Relaxed structures from a DFT study of F on O's site in amorphous In-Zn oxide (In:Zn = 5:1)

They can include metastable forms and reference structures, such as a clean host or a free molecule. Learned potentials proposed many of the starting structures, and made any amorphous part.

A periodic cell (In60O102Zn12), relaxed in r2SCAN:
174
Lattice="13.2354 0 0 0 13.2354 0 0 0 13.2354" pbc="T T T"
O 3.536 4.244 0.189
In 6.813 6.204 0.4
In 7.484 13.161 0.528
O 8.402 1.831 0.618
O 0.86 11.834 0.644
In 12.952 3.207 0.801
O 4.79 6.979 0.797
O 11.667 10.402 0.761
O 5.458 12.77 0.834
O 9.147 8.753 0.867
O 6.707 4.13 1.097
O 11.048 6.27 1.193
O 0.093 1.136 1.254
In 11.212 8.376 1.26
In 4.177 8.998 1.291
O 1.956 9.28 1.34
O 1.655 6.306 1.358
O 3.462 1.917 1.467
Zn 4.968 3.3 1.511
In 12.125 12.449 1.49
Zn 2.524 4.706 1.815
O 6.38 9.366 1.808
O 4.046 10.865 2.218
O 10.54 0.131 2.408
In 7.866 2.884 2.394
O 1.056 3.619 2.441
O 7.715 12.218 2.44
O 7.03 6.661 2.535
In 1.936 11.178 2.486
In 4.482 0.428 2.587
In 8.183 8.457 2.626
O 11.548 3.561 2.697
In 1.635 1.583 2.785
O 4.246 4.629 2.839
In 1.377 7.704 2.779
In 10.448 5.404 2.92
O 6.008 1.976 3
In 5.001 6.505 3.078
O 12.471 8.197 3.057
In 6.082 11.035 3.112
O 2.554 13.009 3.097
O 3.546 7.941 3.242
O 13.158 11.882 3.287
O 8.701 4.473 3.443
In 10.861 1.792 3.633
O 9.574 7.27 3.755
In 9.363 12.3 3.801
O 8.753 1.693 3.902
O 10.446 10.502 3.923
O 1.428 9.553 4.034
O 13.059 1.707 4.069
In 12.515 10.077 4.155
In 13.086 3.892 4.264
O 0.92 6.085 4.344
O 7.763 9.677 4.256
O 5.379 12.739 4.341
O 3.03 2.075 4.381
Zn 3.962 3.643 4.435
In 7.92 6.033 4.588
In 6.925 0.951 4.71
O 5.114 10.003 4.74
O 11.403 5.26 4.832
In 3.225 9.194 4.973
O 5.922 6.712 5.06
In 12.403 7.03 5.073
In 12.893 13.115 5.098
O 10.82 0.184 5.165
In 9.598 9.222 5.351
O 8.052 12.556 5.46
O 3.637 5.02 5.654
In 6.462 8.684 5.676
O 11.658 8.79 5.775
O 13.068 11.148 5.964
Zn 4.975 11.552 5.993
Zn 2.242 2.001 6.1
O 11.224 2.881 6.145
O 8.357 7.723 6.108
O 0.857 3.601 6.193
O 6.403 2.276 6.27
Zn 10.152 4.459 6.294
In 1.738 5.579 6.293
O 1.205 0.42 6.375
O 8.184 4.923 6.369
O 3.658 7.957 6.583
O 3.172 10.704 6.58
In 10.185 1.18 6.914
In 4.733 6.162 6.956
O 0.069 6.641 6.961
O 6.595 10.077 7.128
In 1.557 11.838 7.185
O 9.813 10.358 7.26
In 7.908 11.688 7.381
In 11.969 10.078 7.454
O 5.591 12.528 7.577
In 5.25 1.303 7.675
O 3.361 2.046 7.704
In 12.817 2.764 7.741
In 7.229 3.594 7.774
O 12.026 0.833 7.913
O 10.297 5.692 7.869
In 8.383 6.646 7.858
Zn 3.545 9.258 8.004
O 8.973 0.049 8.138
O 2.747 5.704 8.147
O 6.212 7.188 8.085
O 9.207 2.833 8.179
O 5.283 4.513 8.37
In 12.083 6.38 8.597
O 0.001 11.314 8.583
O 11.483 8.562 8.881
Zn 6.617 9.153 8.891
In 3.278 3.785 9.012
O 2.748 12.265 9.015
O 6.591 1.903 9.199
O 1.198 2.687 9.198
Zn 4.735 11.739 9.183
O 12.136 4.162 9.273
O 7.899 5.128 9.298
O 8.361 8.067 9.441
O 2.221 9.009 9.433
O 4.84 9.813 9.408
In 9.633 9.78 9.4
O 7.758 10.82 9.441
In 9.937 4.279 9.633
In 8.664 1.368 9.732
In 11.86 12.987 9.706
In 2.236 0.917 9.824
In 2.153 6.87 9.843
In 6.018 5.927 9.883
O 0.099 6.738 10.196
In 1.356 10.944 10.162
O 10.571 11.454 10.25
O 10.698 1.317 10.427
O 3.803 2.201 10.382
O 4.347 7.04 10.457
O 2.43 4.865 10.722
O 0.536 13.088 10.651
Zn 5.629 1.259 10.828
In 0.488 3.952 10.841
O 10.581 6.056 10.801
O 5.451 12.506 10.85
In 12.14 8.321 10.942
Zn 7.442 11.98 10.891
O 8.883 3.112 11.123
In 3.818 9.021 11.12
O 12.998 10.19 11.263
In 8.9 7.24 11.377
O 10.158 8.986 11.455
O 8.03 0.462 11.563
O 5.914 5.148 11.82
O 2.6 10.647 11.845
O 2.344 7.496 12.001
O 2.9 0.304 12.108
O 7.07 7.8 12.168
O 1.117 2.487 12.301
In 3.827 5.94 12.323
In 10.469 11.016 12.32
In 10.051 1.456 12.427
In 7.253 3.462 12.371
O 5.619 2.156 12.514
In 3.411 2.356 12.546
O 12.983 4.917 12.587
In 4.229 11.952 12.563
In 0.856 0.355 12.676
In 10.766 5.109 12.724
O 8.651 5.536 12.738
O 5.038 9.895 12.665
O 8.237 11.307 12.666
O 11.234 12.946 12.815
Zn 0.771 6.573 12.938
O 12.722 8.041 12.982
O 11.078 3.105 13.131
In 7.199 9.598 13.136
In 0.685 9.889 13.071
